Relaxed structures from a DFT study of interstitial C near the interface of SiO2 on the polar faces of 4H-SiC

They can include metastable forms and reference structures, such as a clean host or a free molecule. Learned potentials proposed many of the starting structures, and made any amorphous part.

A periodic cell (C92H8O63Si120, charge -1, net moment 1 μB), relaxed in r2SCAN:
283
Lattice="11.0972 0 0 -0.4268 11.089 0 -0.8096 0.6209 25.9901" pbc="T T T"
C 4.057 4.63 0.502
C 4.928 1.629 0.643
C 3.166 7.62 0.622
C 7.955 1.037 0.732
C 0.967 5.296 0.722
C 6.153 6.858 0.696
C 8.269 9.023 0.698
C 10.845 0.107 0.758
C 1.88 2.378 0.752
C 10.008 3.047 0.78
C 7.028 3.885 0.773
C 9.179 6.062 0.807
C 0.177 8.285 0.796
C 5.298 9.811 0.778
C 2.313 10.556 0.752
Si 3.621 2.894 1.229
Si 2.749 5.848 1.167
Si 6.591 2.171 1.345
Si 5.733 5.125 1.29
Si 7.848 7.316 1.348
Si 4.872 8.08 1.328
Si 1.89 8.813 1.335
Si 7.027 10.317 1.267
Si 1.453 0.657 1.372
Si 0.599 3.575 1.378
Si 8.732 4.313 1.386
Si -0.231 6.581 1.429
Si 9.976 9.495 1.372
Si 4.029 11.038 1.357
Si 9.627 1.361 1.49
C 2.744 5.839 3.122
C 6.589 2.149 3.231
C 3.613 2.895 3.157
C 5.723 5.108 3.191
C 7.87 7.314 3.23
C 4.873 8.067 3.212
C 1.898 8.801 3.223
C 7.028 10.309 3.188
C 4.029 11.032 3.234
C 1.461 0.666 3.251
C 9.595 1.386 3.325
C 0.611 3.606 3.256
C 8.729 4.353 3.258
C -0.229 6.568 3.282
C 9.992 9.518 3.253
Si 3.177 1.174 3.849
Si 5.304 3.384 3.84
Si 2.332 4.122 3.818
Si 4.444 6.336 3.822
Si 1.488 7.069 3.847
Si 6.587 8.567 3.836
Si 6.165 0.428 3.859
Si 0.202 1.893 3.917
Si 8.292 2.631 3.891
Si 10.437 4.841 3.891
Si 7.432 5.591 3.856
Si 9.575 7.801 3.886
Si 3.601 9.302 3.858
Si 0.612 10.023 3.872
Si 8.72 10.751 3.897
C 3.176 1.169 5.747
C 5.306 3.379 5.739
C 2.33 4.122 5.729
C 7.436 5.593 5.747
C 4.45 6.337 5.726
C 1.482 7.071 5.741
C 6.586 8.562 5.734
C 3.601 9.3 5.748
C 6.164 0.42 5.752
C 0.192 1.896 5.79
C 8.29 2.633 5.771
C 10.433 4.849 5.769
C 9.576 7.806 5.767
C 0.613 10.027 5.762
C 8.717 10.759 5.777
Si 1.473 0.665 6.396
Si 9.572 1.402 6.398
Si 6.58 2.143 6.388
Si 3.603 2.889 6.378
Si 0.625 3.627 6.388
Si 8.721 4.361 6.386
Si 5.727 5.105 6.371
Si 2.754 5.842 6.376
Si -0.229 6.577 6.38
Si 7.861 7.323 6.373
Si 4.878 8.064 6.368
Si 1.901 8.796 6.382
Si 10.002 9.533 6.396
Si 7.009 10.278 6.396
Si 4.029 11.023 6.383
C 7.859 7.327 8.249
C 1.468 0.667 8.277
C 9.569 1.406 8.273
C 6.579 2.139 8.272
C 3.601 2.883 8.264
C 0.622 3.628 8.267
C 8.724 4.361 8.261
C 5.728 5.104 8.255
C 2.75 5.844 8.264
C -0.229 6.582 8.257
C 4.879 8.065 8.257
C 1.9 8.798 8.265
C 10.001 9.541 8.273
C 7.007 10.282 8.281
C 4.027 11.02 8.271
Si 7.866 0.919 8.925
Si 4.873 1.652 8.927
Si 1.897 2.398 8.909
Si 10.013 3.126 8.903
Si 7.01 3.866 8.888
Si 4.021 4.606 8.904
Si 1.048 5.348 8.911
Si 9.148 6.098 8.87
Si 6.154 6.833 8.894
Si 3.18 7.567 8.911
Si 0.19 8.309 8.894
Si 8.288 9.047 8.905
Si 5.301 9.785 8.918
Si 2.324 10.524 8.907
Si -0.675 11.271 8.909
C 9.148 6.104 10.733
C 7.868 0.923 10.825
C 4.867 1.649 10.834
C 1.892 2.4 10.793
C 10.021 3.124 10.788
C 7.014 3.861 10.759
C 4.016 4.603 10.788
C 1.049 5.349 10.807
C 6.15 6.833 10.779
C 3.183 7.572 10.811
C 0.188 8.313 10.77
C 8.285 9.049 10.792
C 5.3 9.787 10.816
C 2.318 10.527 10.79
C -0.683 11.279 10.795
Si 8.733 4.375 11.345
Si 1.459 0.676 11.401
Si 5.735 5.092 11.383
Si -0.25 6.585 11.381
Si 7.86 7.308 11.402
Si 1.891 8.806 11.416
Si 10.002 9.546 11.396
Si 7.009 10.282 11.446
Si 9.572 1.423 11.476
Si 6.582 2.155 11.453
Si 3.581 2.891 11.463
Si 0.621 3.621 11.456
Si 2.761 5.845 11.453
Si 4.889 8.064 11.466
Si 4.013 11.002 11.471
C 8.762 4.386 13.157
C 5.736 5.075 13.216
C -0.255 6.585 13.24
C 1.454 0.674 13.252
C 6.572 2.15 13.345
C 7.863 7.297 13.279
C 1.877 8.811 13.289
C 10.003 9.549 13.262
C 7.005 10.287 13.332
C 9.57 1.433 13.442
C 3.558 2.892 13.37
C 0.624 3.622 13.37
C 2.779 5.866 13.352
C 4.901 8.066 13.394
C 4.003 10.98 13.39
Si 9.579 7.804 13.838
Si 3.145 1.149 13.937
Si 8.278 2.757 13.946
Si 5.276 3.394 13.948
Si 10.409 4.873 13.892
Si 7.46 5.521 13.863
Si 4.542 6.305 13.945
Si 1.429 7.089 13.885
Si 0.604 10.046 13.883
Si 8.72 10.759 13.941
Si 6.142 0.428 13.964
Si 0.22 1.888 13.986
Si 2.303 4.178 14.033
Si 6.635 8.544 13.966
Si 3.551 9.225 14.031
H 1.235 7.137 15.329
H 10.364 4.935 15.367
O 4.857 6.207 15.543
O 9.518 7.923 15.47
O 0.654 10.223 15.528
O 6.053 0.437 15.584
O 2.943 1.031 15.568
O 0.423 1.676 15.645
O 5.089 3.542 15.551
C 7.924 3.585 15.559
C 7.291 4.739 15.581
O 6.965 8.568 15.597
O 8.731 10.492 15.571
O 2.137 4.426 15.652
O 3.336 8.965 15.651
Si 8.467 8.979 16.136
Si 1.522 0.559 16.213
Si 5.513 4.936 16.455
O 2.46 6.74 17.031
H 10.337 1.829 17.076
Si 2.6 5.115 17.068
Si 3.089 8.225 17.098
Si 6.151 0.712 17.163
O 7.343 1.744 17.439
O 4.089 4.676 17.423
O 8.729 8.91 17.704
O 4.8 1.393 17.758
O 4.532 8.148 17.803
O 1.22 11.503 17.813
O 9.956 1.546 17.918
O 6.29 5.428 17.851
O 6.025 10.365 17.861
O 2.096 9.097 18.054
O 1.646 4.585 18.285
Si 8.554 2.142 18.419
O 8.656 3.747 18.625
Si 5.551 9.039 18.659
O 8.9 6.459 18.775
Si 1.484 10.321 18.921
Si 8.365 7.97 18.967
Si 4.551 2.202 19.148
O 6.764 8.084 19.116
O 2.99 2.568 19.326
O 5.495 3.454 19.429
Si 5.812 5.046 19.354
Si 1.912 3.722 19.628
Si 8.61 5.064 19.564
O 0.067 10.021 19.638
O 8.185 1.378 19.804
H 4.748 5.859 19.942
O 4.818 9.525 20.003
O 0.514 3.07 20.143
O 2.497 10.674 20.164
O 4.988 1.145 20.296
O 7.164 5.212 20.274
O 9.052 8.602 20.278
O 9.748 4.881 20.705
Si 4.05 10.76 20.671
Si -0.99 9.69 20.813
O 2.453 4.645 20.886
Si 8.696 1.146 21.301
Si -0.521 3.618 21.276
O 9.288 10.973 21.365
O 9.556 2.458 21.729
O 1.061 6.688 21.753
O -0.202 9.018 22.064
O 7.374 0.923 22.244
Si 1.659 5.234 22.168
O 4.516 10.668 22.23
O 0.418 4.207 22.49
Si 0.203 7.628 22.748
Si 5.625 11.519 23.064
O 9.968 6.799 23.202
O 2.528 5.505 23.514
O 5.225 1.566 23.838
O 1.143 7.905 24.048
O 8.828 4.46 24.099
O 4.111 3.696 24.228
O 9.763 2.031 24.319
O 5.079 5.985 24.313
O 3.935 8.18 24.268
O 6.678 8.239 24.279
O 2.382 10.11 24.332
O 8.704 10.372 24.336
O 6.149 10.644 24.312
O -0.005 11.235 24.331
O 2.621 1.579 24.364
Si 9.59 5.876 24.464
Si 3.676 5.172 24.605
Si 4.076 2.199 24.748
Si 5.319 7.509 24.817
Si 2.438 8.554 24.762
Si 7.31 9.667 24.834
Si 1.496 11.315 24.899
Si 9.628 11.623 24.883
Si 8.793 3.121 25.042
O 7.441 2.139 25.324
O -0.097 5.657 25.283
O 8.55 6.763 25.35
H 0.989 3.013 25.647
H 6.249 4.494 25.668
H -0.654 8.858 25.691
H 4.458 10.442 25.675

A periodic cell (C92H8O63Si120), relaxed in r2SCAN:
283
Lattice="11.0972 0 0 -0.4268 11.089 0 -0.8096 0.6209 25.9901" pbc="T T T"
C 4.057 4.631 0.499
C 4.928 1.63 0.647
C 3.168 7.622 0.622
C 7.957 1.037 0.734
C 0.969 5.298 0.726
C 6.155 6.859 0.696
C 8.272 9.023 0.7
C 10.847 0.108 0.761
C 1.882 2.38 0.757
C 10.01 3.048 0.783
C 7.03 3.886 0.775
C 9.181 6.063 0.814
C 0.18 8.286 0.8
C 5.3 9.812 0.782
C 2.314 10.557 0.756
Si 3.623 2.895 1.231
Si 2.752 5.85 1.166
Si 6.593 2.172 1.345
Si 5.735 5.126 1.289
Si 7.85 7.317 1.349
Si 4.875 8.081 1.329
Si 1.893 8.815 1.338
Si 7.03 10.318 1.269
Si 1.456 0.659 1.375
Si 0.602 3.576 1.38
Si 8.735 4.314 1.388
Si -0.228 6.582 1.433
Si 9.979 9.496 1.373
Si 4.031 11.039 1.36
Si 9.63 1.362 1.492
C 2.751 5.841 3.125
C 6.595 2.15 3.234
C 3.619 2.897 3.161
C 5.729 5.109 3.192
C 7.875 7.316 3.233
C 4.879 8.068 3.215
C 1.905 8.802 3.227
C 7.033 10.31 3.192
C 4.035 11.034 3.239
C 1.467 0.667 3.256
C 9.6 1.387 3.328
C 0.617 3.608 3.26
C 8.734 4.354 3.263
C -0.223 6.569 3.287
C 9.998 9.519 3.256
Si 5.311 3.385 3.841
Si 2.338 4.123 3.819
Si 4.45 6.337 3.823
Si 1.496 7.069 3.848
Si 6.593 8.568 3.836
Si 6.171 0.429 3.861
Si 3.184 1.176 3.851
Si 0.208 1.894 3.918
Si 8.298 2.632 3.891
Si 10.444 4.842 3.892
Si 7.438 5.592 3.856
Si 9.581 7.802 3.887
Si 3.608 9.304 3.86
Si 0.618 10.024 3.873
Si 8.726 10.751 3.897
C 5.316 3.381 5.744
C 2.341 4.124 5.733
C 4.46 6.339 5.731
C 1.492 7.072 5.746
C 6.595 8.564 5.739
C 6.174 0.422 5.757
C 3.186 1.171 5.753
C 0.201 1.897 5.793
C 8.299 2.635 5.775
C 10.442 4.849 5.773
C 7.445 5.595 5.751
C 9.585 7.807 5.771
C 3.612 9.302 5.754
C 0.623 10.028 5.767
C 8.726 10.76 5.78
Si 1.483 0.667 6.395
Si 9.581 1.402 6.395
Si 6.59 2.145 6.388
Si 3.614 2.892 6.379
Si 0.636 3.627 6.386
Si 8.729 4.362 6.384
Si 5.737 5.107 6.372
Si 2.765 5.843 6.377
Si -0.219 6.578 6.377
Si 7.87 7.325 6.372
Si 4.888 8.066 6.369
Si 1.911 8.798 6.381
Si 10.011 9.534 6.394
Si 7.018 10.28 6.396
Si 4.04 11.026 6.384
C 1.481 0.669 8.281
C 9.581 1.405 8.274
C 6.59 2.142 8.281
C 3.617 2.887 8.274
C 0.638 3.628 8.269
C 8.736 4.362 8.265
C 5.741 5.107 8.264
C 2.766 5.844 8.272
C -0.217 6.584 8.258
C 7.87 7.329 8.255
C 4.892 8.066 8.264
C 1.913 8.801 8.268
C 10.012 9.543 8.276
C 7.019 10.284 8.288
C 4.04 11.024 8.28
Si 7.878 0.921 8.924
Si 4.887 1.655 8.933
Si 1.914 2.399 8.909
Si 10.028 3.124 8.89
Si 7.021 3.869 8.889
Si 4.038 4.609 8.911
Si 1.061 5.35 8.905
Si 9.161 6.101 8.864
Si 6.167 6.835 8.897
Si 3.193 7.569 8.91
Si 0.203 8.312 8.889
Si 8.301 9.049 8.905
Si 5.313 9.787 8.921
Si 2.337 10.527 8.906
Si -0.661 11.272 8.905
C 9.163 6.107 10.732
C 7.881 0.925 10.833
C 1.917 2.402 10.8
C 10.041 3.118 10.776
C 7.031 3.865 10.77
C 4.041 4.608 10.812
C 1.064 5.35 10.804
C 6.165 6.835 10.793
C 3.197 7.574 10.816
C 0.204 8.318 10.767
C 8.299 9.051 10.8
C 5.313 9.788 10.826
C 2.334 10.531 10.793
C -0.665 11.281 10.797
C 4.884 1.652 10.854
Si 8.763 4.371 11.316
Si 1.478 0.679 11.4
Si 0.639 3.619 11.438
Si 5.761 5.099 11.399
Si 2.773 5.849 11.446
Si -0.232 6.591 11.369
Si 7.878 7.312 11.399
Si 1.904 8.812 11.411
Si 10.019 9.548 11.393
Si 7.021 10.283 11.448
Si 9.59 1.42 11.462
Si 6.598 2.159 11.456
Si 3.602 2.897 11.479
Si 4.901 8.067 11.47
Si 4.024 11.002 11.476
C 8.796 4.379 13.133
C -0.237 6.594 13.228
C 1.474 0.681 13.255
C 0.639 3.615 13.345
C 5.776 5.09 13.267
C 7.885 7.299 13.291
C 1.89 8.819 13.285
C 10.02 9.555 13.263
C 7.017 10.29 13.338
C 9.587 1.43 13.439
C 6.59 2.16 13.373
C 3.586 2.908 13.419
C 2.787 5.868 13.35
C 4.913 8.065 13.415
C 4.014 10.982 13.4
Si 9.606 7.814 13.841
Si 8.306 2.738 13.923
Si 10.447 4.88 13.863
Si 7.513 5.54 13.853
Si 4.533 6.312 13.94
Si 1.441 7.102 13.874
Si 0.619 10.053 13.884
Si 8.736 10.757 13.941
Si 6.151 0.422 13.973
Si 3.159 1.15 13.955
Si 0.238 1.888 13.982
Si 5.311 3.41 13.969
Si 2.289 4.186 14.023
Si 6.65 8.548 13.974
Si 3.553 9.226 14.041
H -0.652 4.949 15.334
H 1.24 7.149 15.316
C 8.116 3.646 15.537
O 9.538 7.93 15.473
O 0.662 10.228 15.529
O 6.04 0.444 15.589
O 2.949 1.035 15.586
O 0.431 1.684 15.642
O 5.247 3.588 15.603
O 2.041 4.451 15.639
C 7.709 4.814 15.555
O 4.761 6.172 15.569
O 6.98 8.564 15.604
O 8.742 10.497 15.572
O 3.312 8.94 15.657
Si 8.484 8.985 16.14
Si 1.522 0.562 16.221
Si 5.135 4.914 16.547
H 10.342 1.798 17.081
Si 2.353 5.127 17.093
O 2.36 6.748 17.074
Si 3.033 8.228 17.111
Si 6.148 0.72 17.167
O 7.356 1.755 17.397
O 3.832 4.622 17.474
O 6.189 5.28 17.718
O 8.733 8.923 17.708
O 4.801 1.416 17.757
O 4.485 8.129 17.805
O 1.202 11.509 17.822
O 9.953 1.511 17.918
O 6 10.364 17.855
O 2.052 9.105 18.057
O 1.432 4.556 18.299
Si 8.558 2.128 18.409
O 8.675 3.74 18.578
Si 5.521 9.029 18.645
O 8.894 6.458 18.733
Si 1.44 10.323 18.935
Si 8.35 7.969 18.955
O 6.738 8.054 19.057
Si 4.489 2.189 19.154
O 2.924 2.575 19.273
Si 5.806 5.016 19.305
O 5.42 3.454 19.437
Si 8.638 5.056 19.519
Si 1.821 3.69 19.631
O 0.018 10.021 19.63
O 8.154 1.389 19.793
H 4.767 5.903 19.819
O 4.798 9.523 19.989
O 0.462 2.998 20.185
O 7.163 5.204 20.174
O 2.457 10.647 20.177
O 4.914 1.14 20.301
O 9.009 8.59 20.282
O 9.741 4.869 20.684
Si 4.013 10.739 20.68
Si 10.069 9.684 20.816
O 2.39 4.635 20.853
Si 8.652 1.141 21.299
Si -0.562 3.599 21.304
O 9.249 10.972 21.352
O 9.485 2.465 21.745
O 1.044 6.685 21.749
O -0.227 9.013 22.056
O 7.326 0.906 22.221
Si 1.632 5.228 22.164
O 4.491 10.644 22.229
O 0.387 4.207 22.496
Si 0.195 7.631 22.751
Si 5.597 11.498 23.07
O 9.964 6.799 23.206
O 2.526 5.481 23.493
O 5.202 1.546 23.838
O 1.149 7.913 24.037
O 8.829 4.461 24.101
O 4.126 3.695 24.23
O 9.767 2.033 24.322
O 5.071 5.989 24.305
O 3.937 8.186 24.267
O 6.681 8.235 24.28
O 2.384 10.118 24.334
O 8.698 10.379 24.334
O 6.141 10.632 24.311
O -0.007 11.229 24.334
O 2.607 1.59 24.371
Si 9.59 5.877 24.472
Si 3.674 5.169 24.598
Si 4.068 2.199 24.754
Si 5.319 7.51 24.817
Si 2.441 8.562 24.762
Si 7.31 9.664 24.836
Si 1.493 11.319 24.903
Si 9.627 11.624 24.887
Si 8.795 3.122 25.045
O 7.442 2.137 25.324
O -0.092 5.662 25.285
O 8.551 6.764 25.356
H 0.991 3.013 25.652
H 6.253 4.494 25.67
H -0.65 8.859 25.694
H 4.46 10.445 25.68

A periodic cell (C92H8O63Si120, charge +1, net moment 1 μB), relaxed in r2SCAN:
283
Lattice="11.0972 0 0 -0.4268 11.089 0 -0.8096 0.6209 25.9901" pbc="T T T"
C 4.062 4.628 0.503
C 4.928 1.628 0.649
C 3.171 7.619 0.623
C 7.958 1.034 0.734
C 0.972 5.295 0.724
C 6.158 6.857 0.698
C 8.276 9.018 0.705
C 10.848 0.105 0.762
C 1.884 2.377 0.756
C 10.011 3.045 0.782
C 7.032 3.883 0.775
C 9.184 6.059 0.812
C 0.182 8.283 0.798
C 5.3 9.81 0.784
C 2.316 10.554 0.754
Si 3.624 2.893 1.229
Si 2.755 5.847 1.162
Si 6.594 2.169 1.342
Si 5.738 5.124 1.288
Si 7.853 7.313 1.348
Si 4.877 8.079 1.327
Si 1.896 8.812 1.333
Si 7.031 10.314 1.264
Si 1.457 0.656 1.371
Si 0.603 3.573 1.377
Si 8.737 4.311 1.385
Si -0.225 6.579 1.428
Si 9.982 9.493 1.373
Si 4.031 11.037 1.357
Si 9.631 1.359 1.49
C 2.75 5.84 3.124
C 6.594 2.149 3.233
C 3.619 2.897 3.161
C 5.729 5.108 3.193
C 7.876 7.314 3.234
C 4.879 8.068 3.215
C 1.905 8.802 3.226
C 7.034 10.309 3.191
C 4.034 11.033 3.239
C 1.467 0.666 3.255
C 9.601 1.386 3.328
C 0.617 3.606 3.26
C 8.735 4.353 3.262
C -0.222 6.568 3.285
C 9.999 9.518 3.257
Si 3.183 1.176 3.846
Si 5.309 3.385 3.835
Si 2.338 4.123 3.814
Si 7.438 5.591 3.85
Si 4.449 6.337 3.816
Si 1.496 7.07 3.843
Si 6.592 8.568 3.829
Si 6.17 0.428 3.853
Si 0.209 1.894 3.913
Si 8.298 2.631 3.885
Si 10.444 4.841 3.886
Si 9.582 7.801 3.881
Si 3.606 9.304 3.854
Si 0.619 10.024 3.869
Si 8.726 10.75 3.892
C 5.313 3.382 5.742
C 2.339 4.125 5.734
C 7.443 5.596 5.749
C 4.456 6.342 5.728
C 1.491 7.074 5.745
C 6.593 8.566 5.736
C 6.17 0.422 5.753
C 3.184 1.173 5.753
C 0.2 1.899 5.793
C 8.297 2.635 5.773
C 10.441 4.851 5.772
C 9.585 7.809 5.769
C 3.608 9.305 5.753
C 0.622 10.031 5.767
C 8.725 10.761 5.779
Si 1.482 0.669 6.391
Si 9.58 1.402 6.387
Si 6.586 2.143 6.376
Si 3.611 2.893 6.373
Si 0.635 3.629 6.381
Si 8.728 4.363 6.372
Si 5.732 5.109 6.357
Si 2.761 5.846 6.37
Si -0.219 6.58 6.368
Si 7.868 7.328 6.358
Si 4.884 8.069 6.357
Si 1.908 8.8 6.377
Si 10.012 9.536 6.386
Si 7.015 10.282 6.384
Si 4.037 11.028 6.378
C 7.869 7.335 8.247
C 1.481 0.675 8.284
C 9.579 1.407 8.272
C 6.584 2.141 8.271
C 3.613 2.889 8.276
C 0.635 3.631 8.273
C 8.732 4.365 8.26
C 5.732 5.112 8.255
C 2.759 5.849 8.272
C -0.218 6.587 8.256
C 4.885 8.073 8.257
C 1.908 8.804 8.272
C 10.014 9.545 8.275
C 7.014 10.289 8.281
C 4.036 11.028 8.28
Si 9.162 6.107 8.843
Si 7.875 0.925 8.911
Si 4.882 1.658 8.928
Si 1.912 2.403 8.911
Si 10.026 3.126 8.878
Si 7.01 3.868 8.857
Si 4.027 4.612 8.896
Si 1.055 5.354 8.902
Si 6.16 6.843 8.868
Si 3.187 7.574 8.903
Si 0.2 8.311 8.89
Si 8.3 9.061 8.883
Si 5.308 9.793 8.91
Si 2.333 10.53 8.905
Si -0.66 11.275 8.899
C 7.008 3.866 10.738
C 9.159 6.113 10.72
C 7.879 0.932 10.823
C 1.914 2.411 10.816
C 10.033 3.123 10.776
C 4.022 4.613 10.809
C 1.054 5.353 10.812
C 6.159 6.848 10.77
C 3.191 7.579 10.814
C 0.197 8.311 10.784
C 8.301 9.074 10.784
C 5.309 9.797 10.821
C 2.33 10.534 10.799
C -0.662 11.285 10.792
C 4.88 1.659 10.862
Si 8.736 4.37 11.251
Si 5.739 5.106 11.329
Si 7.878 7.343 11.324
Si 1.477 0.683 11.405
Si 6.6 2.159 11.447
Si 0.629 3.626 11.442
Si 2.76 5.86 11.445
Si -0.239 6.583 11.385
Si 1.9 8.815 11.414
Si 10.022 9.558 11.39
Si 7.015 10.297 11.436
Si 9.59 1.417 11.455
Si 3.601 2.902 11.492
Si 4.891 8.08 11.453
Si 4.02 11.007 11.478
C 8.732 4.382 13.084
C 5.755 5.107 13.232
C 7.884 7.343 13.248
C 1.479 0.689 13.262
C -0.256 6.567 13.282
C 1.883 8.818 13.292
C 10.02 9.561 13.263
C 7.015 10.301 13.328
C 9.593 1.432 13.412
C 6.608 2.168 13.371
C 0.615 3.624 13.363
C 2.777 5.876 13.355
C 4.907 8.076 13.4
C 4.016 10.989 13.408
C 3.599 2.929 13.463
Si 7.477 5.603 13.49
Si 9.611 7.829 13.842
Si 8.326 2.749 13.934
Si 10.383 4.849 13.866
Si 4.516 6.337 13.926
Si 1.437 7.106 13.899
Si 0.621 10.06 13.89
Si 8.732 10.766 13.939
Si 6.155 0.431 13.976
Si 3.161 1.154 13.971
Si 0.232 1.881 13.996
Si 5.355 3.412 13.959
Si 2.271 4.2 14.036
Si 6.629 8.575 13.961
Si 3.548 9.234 14.047
H 1.253 7.165 15.343
C 9.668 4.438 15.537
O 4.795 6.17 15.54
O 9.508 7.923 15.466
O 0.667 10.219 15.533
O 6.08 0.461 15.591
O 2.954 1.032 15.598
C 8.687 3.558 15.634
O 5.572 3.665 15.575
O 1.975 4.477 15.641
O 6.972 8.556 15.582
O 8.73 10.497 15.569
O 0.433 1.668 15.651
O 3.331 8.93 15.661
Si 8.468 8.988 16.143
Si 1.526 0.551 16.234
H 8.137 3.337 16.529
Si 5.181 4.927 16.525
Si 2.376 5.114 17.093
O 2.414 6.731 17.077
Si 3.059 8.224 17.124
Si 6.171 0.688 17.181
H 10.374 1.806 17.182
O 3.863 4.545 17.369
O 7.386 1.702 17.462
O 4.817 1.389 17.744
O 6.261 5.281 17.664
O 8.729 8.896 17.704
O 4.512 8.107 17.81
O 6.021 10.321 17.838
O 1.215 11.498 17.83
O 9.977 1.462 17.993
O 2.074 9.098 18.062
O 1.494 4.557 18.324
Si 8.578 2.06 18.499
O 8.678 3.682 18.656
O 8.92 6.427 18.744
Si 5.546 9.004 18.659
Si 1.464 10.316 18.948
Si 8.373 7.942 18.963
Si 4.524 2.175 19.142
O 6.76 8.022 19.067
O 2.966 2.572 19.279
Si 5.852 5.008 19.261
O 5.47 3.445 19.363
Si 8.664 5.034 19.556
O 0.045 10.012 19.644
Si 1.863 3.682 19.658
H 4.778 5.885 19.717
O 8.151 1.31 19.854
O 4.825 9.517 19.993
O 0.494 2.998 20.19
O 7.174 5.208 20.171
O 2.493 10.653 20.173
O 4.963 1.136 20.291
O 9.039 8.577 20.276
O 9.763 4.855 20.719
Si 4.047 10.741 20.684
Si -1 9.664 20.831
O 2.433 4.619 20.878
Si -0.529 3.581 21.323
Si 8.681 1.105 21.358
O 9.28 10.941 21.394
O 9.52 2.44 21.745
O 1.056 6.66 21.751
O -0.196 8.989 22.06
Si 1.658 5.214 22.182
O 4.517 10.647 22.232
O 7.359 0.897 22.281
O 0.422 4.181 22.512
Si 0.211 7.606 22.757
Si 5.609 11.492 23.099
O 9.972 6.783 23.203
O 2.54 5.489 23.509
O 5.206 1.543 23.849
O 1.159 7.891 24.045
O 8.832 4.452 24.097
O 4.125 3.69 24.23
O 9.767 2.026 24.321
O 5.085 5.982 24.312
O 3.945 8.181 24.267
O 6.691 8.227 24.28
O 2.383 10.109 24.329
O 8.697 10.374 24.336
O 6.133 10.619 24.34
O -0.007 11.223 24.333
O 2.61 1.583 24.369
Si 9.592 5.867 24.471
Si 3.687 5.165 24.608
Si 4.066 2.196 24.757
Si 5.327 7.505 24.818
Si 2.448 8.553 24.761
Si 7.315 9.654 24.843
Si 1.494 11.312 24.899
Si 9.629 11.618 24.888
Si 8.795 3.116 25.044
O 7.443 2.132 25.325
O -0.091 5.652 25.286
O 8.555 6.757 25.355
H 0.993 3.011 25.65
H 6.256 4.493 25.67
H -0.649 8.857 25.693
H 4.457 10.441 25.682
